Relaxed structures from a DFT study of Si on Ga's site at the Ga core of the 90° Shockley partial in GaAs (F-43m)

They can include metastable forms and reference structures, such as a clean host or a free molecule. Learned potentials proposed many of the starting structures, and made any amorphous part.

The defect in the dipole's cell (As288Ga287Si, net moment 1 μB), relaxed in r2SCAN:
576
Lattice="19.6274 -19.6999 0.0151 21.968 19.6999 -0.0305 0 0 16.0337" pbc="T T T"
As 20.424 -16.827 0.022
Ga 22.705 -15.99 0.029
As 15.674 -13.536 0.021
As 22.616 -13.538 0.013
Ga 17.992 -12.712 0.021
As 10.981 -10.257 0.029
As 17.965 -10.251 0.013
Ga 20.283 -9.434 0.009
As 20.32 -6.976 0.005
Ga 22.638 -6.155 -0.001
Ga 29.482 -6.228 0.009
Ga 8.593 -6.117 0.02
Ga 15.703 -6.14 0.001
As 29.516 -3.789 -0.008
As 36.205 -3.762 0.009
As 8.503 -3.652 0.021
As 22.76 -3.696 -0.006
Ga 3.812 -2.867 0.025
Ga 18.192 -2.867 -0.003
As 18.529 -0.422 -0.005
Ga 1.12 0.416 0.025
Ga 35.867 0.355 -0.012
As 35.437 2.816 0.016
As 7.629 2.889 0.008
As 21.142 2.871 -0.01
Ga 23.476 3.705 -0.013
Ga 37.741 3.702 0.005
Ga 16.643 3.755 -0.006
As 30.602 6.1 0.027
As 16.71 6.189 0
As 23.584 6.161 -0.006
Ga 32.941 6.949 0.01
Ga 19.005 6.997 -0.007
Ga 25.915 6.972 -0.002
As 19.022 9.443 0
As 25.949 9.435 -0.001
Ga 14.429 10.217 0.019
Ga 21.321 10.268 -0.007
Ga 28.274 10.256 0.011
As 21.281 12.722 -0.007
As 28.247 12.725 -0.001
Ga 16.674 13.496 -0.002
Ga 23.584 13.544 -0.008
As 23.477 16 -0.015
Ga 18.834 16.808 -0.008
As 3.475 -0.412 0.075
Ga 7.92 0.42 0.067
Ga 30.594 3.61 0.073
As 14.397 12.654 0.059
Ga 31.802 -3.011 0.16
Ga 13.895 0.616 0.261
As 32.288 -0.66 0.562
Ga 11.647 0.617 1.281
Ga 12.177 -6.051 1.944
As 12.239 -3.566 1.851
As 28.75 -0.481 1.942
As 34.673 -0.52 1.915
Ga 24.326 0.422 1.925
As 10.97 2.931 1.892
Ga 8.704 7.015 1.946
As 16.977 -16.822 2.027
Ga 19.275 -15.989 2.029
As 19.167 -13.535 2.02
As 26.046 -13.503 1.994
Ga 14.467 -12.749 2.027
Ga 21.469 -12.713 2.017
As 14.465 -10.263 2.015
As 21.435 -10.26 2.009
As 28.308 -10.257 1.984
Ga 30.619 -9.501 1.996
Ga 9.816 -9.39 2.033
Ga 16.798 -9.433 2.019
Ga 23.737 -9.439 2.005
As 30.609 -7.077 1.997
As 16.838 -6.964 2.02
As 23.763 -6.988 2.002
As 9.827 -6.893 2.02
Ga 19.175 -6.151 2.011
Ga 26.067 -6.18 1.994
As 5.025 -3.672 2.035
As 19.304 -3.691 2.014
As 26.155 -3.725 1.991
Ga 21.642 -2.86 1.997
Ga 28.458 -2.938 1.995
Ga 35.103 -2.918 2.024
Ga 14.685 -2.808 1.976
As 21.968 -0.411 1.979
Ga 17.499 0.415 2.025
Ga 39.288 0.422 1.99
As 4.231 2.874 2.01
As 17.716 2.872 1.998
As 24.638 2.87 1.98
Ga 34.168 3.552 2.028
Ga 20.02 3.702 1.997
Ga 27.014 3.662 1.988
Ga 6.479 3.761 1.984
Ga 13.213 3.824 1.966
As 27.09 6.135 1.996
As 34.102 6.063 2.007
As 13.272 6.241 1.997
As 20.128 6.157 1.998
Ga 29.44 6.938 2.037
Ga 15.577 6.993 2.005
Ga 22.437 6.988 1.998
As 15.581 9.427 2.018
As 22.472 9.446 1.999
As 29.463 9.429 2.015
Ga 17.87 10.253 2.004
Ga 24.787 10.27 2.001
As 17.828 12.699 2.004
As 24.76 12.731 1.999
Ga 20.115 13.53 1.998
Ga 27.077 13.565 2.007
As 20.006 15.98 1.99
Ga 22.285 16.817 1.988
As 21.983 19.275 1.991
Ga 32.888 -6.261 2.099
Ga 7.341 -2.796 2.073
As 15.208 -0.398 2.055
Ga 4.649 0.429 2.076
As 31.715 2.748 2.116
As 32.858 -3.833 2.184
As 7.029 -0.341 2.201
Ga 31.024 0.36 2.356
As 11.748 -0.36 3.615
Ga 11.188 -2.748 3.911
Ga 27.633 0.397 3.901
Ga 35.832 0.401 3.891
Ga 9.857 3.805 3.924
As 9.849 6.234 3.938
As 20.435 -16.825 4.032
Ga 22.721 -15.992 4.032
As 15.682 -13.539 4.025
As 22.616 -13.543 4.02
Ga 17.999 -12.714 4.022
Ga 24.905 -12.719 4.012
As 10.979 -10.26 4.031
As 17.971 -10.256 4.017
As 24.865 -10.276 4.008
Ga 27.16 -9.476 3.992
Ga 13.302 -9.388 4.009
Ga 20.288 -9.438 4.014
As 20.324 -6.982 4.01
As 27.158 -7.045 3.998
As 13.321 -6.897 3.984
Ga 29.467 -6.329 3.998
Ga 22.639 -6.158 4.005
Ga 15.678 -6.108 4.021
Ga 8.67 -6.003 4.032
As 29.464 -3.917 3.982
As 22.755 -3.703 4
As 36.239 -3.749 4.021
As 15.775 -3.642 4.027
As 8.698 -3.492 4.038
Ga 3.783 -2.88 4.028
Ga 25.069 -2.88 3.992
Ga 18.159 -2.847 4.013
As 3.455 -0.423 4.029
As 25.333 -0.427 3.972
As 38.192 -0.426 3.99
Ga 1.135 0.421 4.011
Ga 14.048 0.4 4.037
Ga 20.867 0.422 4.015
As 28.15 2.821 4.015
As 35.438 2.846 4.021
As 14.286 2.872 3.951
As 21.153 2.873 3.997
As 7.574 2.995 4
Ga 16.582 3.689 3.996
Ga 23.488 3.702 3.988
Ga 37.754 3.702 3.997
As 16.682 6.143 4.005
As 23.596 6.164 3.996
Ga 32.941 6.941 4.012
Ga 12.14 7.023 3.998
Ga 18.982 6.968 4.001
Ga 25.928 6.985 3.996
As 12.132 9.448 4.003
As 19.01 9.42 4.003
As 25.969 9.456 4
Ga 14.44 10.212 4.028
Ga 21.308 10.253 4.004
Ga 28.301 10.297 4.01
As 21.271 12.708 4.003
As 28.306 12.784 4.004
Ga 16.689 13.505 4.015
Ga 23.571 13.532 4.001
As 23.457 15.986 3.996
Ga 18.865 16.82 3.999
As 18.517 -0.404 4.069
Ga 30.581 3.591 4.11
As 30.599 6.086 4.066
As 14.422 12.64 4.059
Ga 31.681 -3.039 4.194
Ga 8.068 0.607 4.303
As 31.176 -0.635 4.705
Ga 10.312 0.602 5.316
As 28.872 -0.621 5.741
As 34.831 -0.464 5.927
As 10.945 2.923 5.901
As 16.967 -16.823 6.038
Ga 19.27 -15.992 6.036
As 19.163 -13.537 6.031
As 26.047 -13.503 6.029
Ga 14.507 -12.702 6.025
Ga 21.467 -12.718 6.025
As 21.431 -10.264 6.021
As 28.311 -10.257 5.996
As 14.483 -10.232 6.01
Ga 30.613 -9.476 6.021
Ga 9.815 -9.393 6.034
Ga 16.813 -9.422 6.018
Ga 23.735 -9.447 6.013
As 16.851 -6.962 6.01
As 23.757 -6.997 6.012
As 30.607 -7.048 6.026
As 9.825 -6.897 6.034
Ga 19.184 -6.15 6.012
Ga 26.062 -6.201 6.004
Ga 12.173 -6.052 6.008
As 26.133 -3.756 6.001
As 5.001 -3.701 6.023
As 19.311 -3.695 6.006
As 12.228 -3.563 6.002
Ga 28.435 -3.021 5.966
Ga 21.647 -2.865 6.004
Ga 35.091 -2.927 6.013
Ga 7.304 -2.813 6.024
As 21.972 -0.417 6.013
Ga 24.289 0.437 5.99
Ga 39.321 0.426 5.983
As 4.23 2.879 6.023
As 17.695 2.868 6.005
As 24.619 2.882 6.001
Ga 13.236 3.719 5.964
Ga 20.014 3.691 5.998
Ga 26.979 3.696 5.99
Ga 34.248 3.688 6.038
Ga 6.491 3.76 6.021
As 13.26 6.166 5.985
As 20.123 6.15 6.004
As 27.077 6.159 6.008
As 34.154 6.153 6.018
Ga 8.71 7.007 5.957
Ga 15.558 6.968 6.01
Ga 22.436 6.977 6
Ga 29.424 6.966 6.04
As 15.575 9.409 6.028
As 22.469 9.435 6.006
As 29.457 9.447 6.022
Ga 17.87 10.231 6.008
Ga 24.784 10.255 6.005
As 17.839 12.676 6.007
As 24.751 12.715 6.004
Ga 20.12 13.529 6.01
Ga 27.066 13.544 6.001
As 20.017 15.983 6.005
Ga 22.298 16.823 6.007
As 22.032 19.286 6.008
Ga 32.904 -6.275 6.076
As 32.874 -3.844 6.139
Ga 14.64 -2.78 6.053
As 6.753 -0.402 6.129
Ga 4.475 0.419 6.068
Ga 17.322 0.424 6.065
As 31.919 2.815 6.132
As 14.926 -0.33 6.188
Ga 32.584 0.428 6.4
As 10.211 -0.391 7.627
Ga 10.822 -2.781 7.914
As 25.494 -0.421 7.924
Ga 27.89 0.413 7.865
Ga 35.933 0.382 7.908
Ga 9.88 3.784 7.916
As 20.431 -16.824 8.045
Ga 22.713 -15.988 8.03
As 15.677 -13.53 8.035
As 22.622 -13.535 8.031
Ga 17.996 -12.708 8.034
Ga 24.908 -12.691 8.025
As 10.98 -10.252 8.041
As 17.967 -10.248 8.028
As 24.882 -10.246 8.021
Ga 13.312 -9.416 8.018
Ga 20.285 -9.431 8.023
Ga 27.183 -9.438 8
As 20.322 -6.973 8.021
As 27.203 -6.992 8.009
As 13.353 -6.941 7.991
Ga 22.64 -6.153 8.015
Ga 29.508 -6.201 8.024
Ga 8.594 -6.115 8.042
Ga 15.701 -6.139 8.017
As 36.228 -3.788 8.007
As 8.506 -3.651 8.045
As 15.829 -3.682 8.009
As 22.761 -3.694 8.01
As 29.565 -3.745 8.011
Ga 3.818 -2.867 8.043
Ga 18.188 -2.865 8.014
Ga 25.082 -2.864 7.997
As 18.52 -0.42 8.016
As 38.238 -0.434 7.99
Ga 20.844 0.424 7.998
As 35.447 2.824 8.031
As 7.639 2.884 8.001
As 21.139 2.873 8.008
As 28.187 2.853 7.969
As 14.363 3.002 8.001
Ga 23.473 3.708 8.003
Ga 37.755 3.71 8.019
Ga 16.646 3.757 8.01
As 30.602 6.102 8.039
As 9.845 6.212 7.955
As 16.712 6.191 8.015
As 23.582 6.163 8.011
Ga 12.144 6.987 7.985
Ga 19.006 6.997 8.011
Ga 25.914 6.974 8.015
Ga 32.939 6.956 8.019
As 12.136 9.414 7.995
As 19.023 9.443 8.017
As 25.948 9.437 8.015
Ga 14.433 10.213 8.033
Ga 21.322 10.266 8.012
Ga 28.274 10.258 8.027
As 21.284 12.719 8.015
As 28.248 12.726 8.014
Ga 16.689 13.473 8.007
Ga 23.587 13.542 8.012
As 23.483 15.998 8.012
Ga 18.852 16.801 8.007
As 3.481 -0.413 8.123
Ga 1.137 0.421 8.077
Ga 7.943 0.418 8.09
Ga 30.595 3.612 8.081
As 14.405 12.649 8.071
Ga 31.879 -3.015 8.201
Ga 13.9 0.621 8.278
As 32.439 -0.626 8.697
Ga 11.654 0.615 9.296
As 34.711 -0.612 9.782
As 12.246 -3.571 9.867
As 28.772 -0.475 9.931
Ga 24.324 0.425 9.939
As 10.978 2.932 9.896
As 16.979 -16.817 10.045
Ga 19.279 -15.982 10.045
As 19.165 -13.53 10.037
As 26.053 -13.528 10.02
Ga 14.467 -12.746 10.04
Ga 21.467 -12.709 10.029
As 14.464 -10.262 10.03
As 21.436 -10.257 10.025
As 28.305 -10.262 10.001
Ga 30.616 -9.511 10.011
Ga 9.818 -9.395 10.049
Ga 16.797 -9.433 10.034
Ga 23.739 -9.435 10.022
As 30.605 -7.086 10.014
As 16.838 -6.964 10.035
As 23.767 -6.984 10.017
As 9.832 -6.9 10.036
Ga 19.175 -6.151 10.026
Ga 26.072 -6.175 10.009
Ga 12.181 -6.055 9.964
As 19.303 -3.691 10.028
As 26.163 -3.719 10.001
Ga 35.104 -3.03 10.027
Ga 21.64 -2.858 10.01
Ga 28.468 -2.933 10.009
Ga 14.689 -2.811 9.994
As 21.966 -0.41 9.994
Ga 17.492 0.415 10.05
Ga 39.266 0.428 10.015
As 4.224 2.882 10.03
As 17.715 2.872 10.017
As 24.637 2.872 9.995
Ga 34.153 3.566 10.029
Ga 6.482 3.729 9.97
Ga 20.02 3.703 10.016
Ga 27.013 3.663 10.004
Ga 13.221 3.827 9.977
As 27.089 6.136 10.012
As 34.099 6.071 10.017
As 13.272 6.242 10.011
As 20.128 6.159 10.017
Ga 29.438 6.941 10.05
Ga 8.704 7.01 9.954
Ga 15.578 6.99 10.02
Ga 22.438 6.989 10.017
As 15.581 9.423 10.034
As 22.475 9.448 10.019
As 29.463 9.431 10.03
Ga 17.871 10.248 10.023
Ga 24.791 10.273 10.019
As 17.829 12.694 10.027
As 24.768 12.737 10.019
Ga 20.115 13.526 10.019
Ga 27.087 13.572 10.023
As 20.003 15.978 10.015
Ga 22.282 16.816 10.01
As 21.958 19.273 10.019
Ga 32.891 -6.304 10.118
As 5.039 -3.657 10.057
Ga 7.37 -2.809 10.114
As 15.197 -0.399 10.082
Ga 4.633 0.447 10.119
As 31.704 2.767 10.135
As 32.853 -3.877 10.227
As 7.056 -0.318 10.279
Ga 31.026 0.383 10.41
As 11.722 -0.36 11.631
Ga 11.206 -2.758 11.93
Ga 27.648 0.393 11.906
Ga 9.885 3.795 11.925
As 20.431 -16.821 12.049
Ga 22.713 -15.978 12.048
As 15.671 -13.545 12.041
As 22.61 -13.534 12.036
Ga 17.991 -12.718 12.039
Ga 24.903 -12.725 12.026
As 10.981 -10.264 12.047
As 17.967 -10.259 12.033
As 24.864 -10.281 12.023
Ga 27.158 -9.48 12.009
Ga 13.303 -9.391 12.027
Ga 20.284 -9.44 12.029
As 20.323 -6.983 12.025
As 27.154 -7.049 12.014
As 13.325 -6.901 12.003
Ga 29.464 -6.337 12.017
Ga 22.637 -6.157 12.019
Ga 15.682 -6.111 12.038
As 29.454 -3.924 11.998
As 22.754 -3.701 12.011
As 15.779 -3.644 12.045
Ga 3.783 -2.88 12.046
Ga 25.069 -2.878 12.001
Ga 18.162 -2.848 12.031
As 3.426 -0.426 12.046
As 25.343 -0.425 11.978
As 38.071 -0.431 11.959
Ga 1.105 0.424 12.031
Ga 20.87 0.422 12.032
Ga 35.68 0.404 11.95
As 28.149 2.822 12.03
As 14.284 2.872 11.967
As 21.155 2.873 12.014
As 35.41 2.852 12.023
As 7.582 2.966 12.033
Ga 16.584 3.688 12.015
Ga 23.489 3.702 12.006
Ga 37.745 3.695 12.009
As 16.68 6.142 12.024
As 9.838 6.222 11.953
As 23.597 6.164 12.014
Ga 32.94 6.94 12.03
Ga 12.136 7.009 12.014
Ga 18.981 6.968 12.021
Ga 25.93 6.984 12.015
As 12.125 9.434 12.019
As 19.009 9.421 12.025
As 25.971 9.456 12.018
Ga 14.436 10.193 12.047
Ga 21.309 10.254 12.023
Ga 28.302 10.294 12.028
As 21.271 12.709 12.023
As 28.308 12.783 12.021
Ga 16.681 13.491 12.039
Ga 23.572 13.532 12.019
As 23.456 15.987 12.016
Ga 18.84 16.817 12.012
Ga 8.678 -6.028 12.051
As 36.221 -3.759 12.062
As 8.724 -3.513 12.058
As 18.52 -0.405 12.088
Ga 14.033 0.405 12.063
Ga 30.571 3.611 12.132
As 30.594 6.098 12.08
As 14.417 12.619 12.085
Ga 31.668 -3.049 12.225
Si 8.019 0.64 12.317
As 31.142 -0.643 12.699
Ga 10.308 0.602 13.336
As 28.855 -0.636 13.759
As 10.926 2.921 13.921
As 16.951 -16.826 14.05
As 19.153 -13.541 14.047
As 26.047 -13.515 14.038
Ga 14.503 -12.706 14.046
Ga 21.457 -12.72 14.045
As 21.425 -10.266 14.037
As 28.306 -10.266 14.012
As 14.482 -10.237 14.028
Ga 30.608 -9.486 14.038
Ga 16.812 -9.425 14.036
Ga 23.727 -9.449 14.026
As 30.597 -7.061 14.045
As 16.852 -6.965 14.028
As 23.749 -7 14.025
Ga 19.185 -6.152 14.029
Ga 26.054 -6.208 14.019
Ga 12.178 -6.059 14.027
As 26.116 -3.762 14.013
As 5.012 -3.685 14.039
As 19.314 -3.697 14.022
As 12.236 -3.568 14.021
Ga 28.416 -3.038 13.984
Ga 21.651 -2.866 14.019
Ga 7.329 -2.824 14.015
As 34.747 -0.463 13.999
As 21.982 -0.419 14.026
Ga 24.302 0.434 14.004
Ga 39.228 0.416 13.984
As 4.217 2.893 14.039
As 17.696 2.867 14.024
As 24.621 2.879 14.018
Ga 13.236 3.706 13.983
Ga 20.016 3.691 14.016
Ga 26.981 3.691 14.01
As 34.151 6.148 14.035
As 13.251 6.155 14.005
As 20.124 6.151 14.022
As 27.079 6.155 14.026
Ga 8.709 7 13.978
Ga 15.553 6.96 14.029
Ga 22.438 6.978 14.018
As 22.472 9.438 14.023
As 29.458 9.446 14.04
Ga 17.863 10.232 14.029
Ga 24.789 10.259 14.022
As 17.829 12.68 14.035
As 24.758 12.722 14.02
Ga 20.11 13.533 14.025
Ga 27.075 13.551 14.02
As 20 15.99 14.02
Ga 22.281 16.826 14.018
As 21.965 19.285 14.003
Ga 19.259 -15.996 14.051
Ga 9.819 -9.403 14.054
As 9.832 -6.908 14.055
Ga 32.892 -6.287 14.095
Ga 35.055 -2.921 14.05
Ga 14.647 -2.781 14.071
As 6.764 -0.364 14.067
Ga 4.452 0.442 14.059
Ga 17.324 0.423 14.082
As 31.897 2.83 14.141
Ga 6.481 3.748 14.076
Ga 34.229 3.681 14.066
Ga 29.424 6.966 14.062
As 15.57 9.401 14.05
As 32.849 -3.862 14.164
As 14.925 -0.33 14.205
Ga 32.465 0.431 14.424
As 10.185 -0.394 15.632
Ga 10.819 -2.788 15.925
As 25.499 -0.426 15.944
Ga 27.897 0.406 15.895
Ga 9.871 3.783 15.95
Ga 24.899 -12.692 16.036
As 24.871 -10.251 16.03
Ga 27.173 -9.452 16.017
Ga 13.313 -9.419 16.037
As 27.182 -7.011 16.025
As 13.354 -6.944 16.011
As 15.832 -3.683 16.028
Ga 25.08 -2.867 16.017
As 38.197 -0.433 16.016
Ga 20.853 0.422 16.011
As 28.188 2.848 15.99
As 14.359 2.998 16.022
As 9.842 6.211 15.977
Ga 12.142 6.986 16.007
As 12.134 9.413 16.014
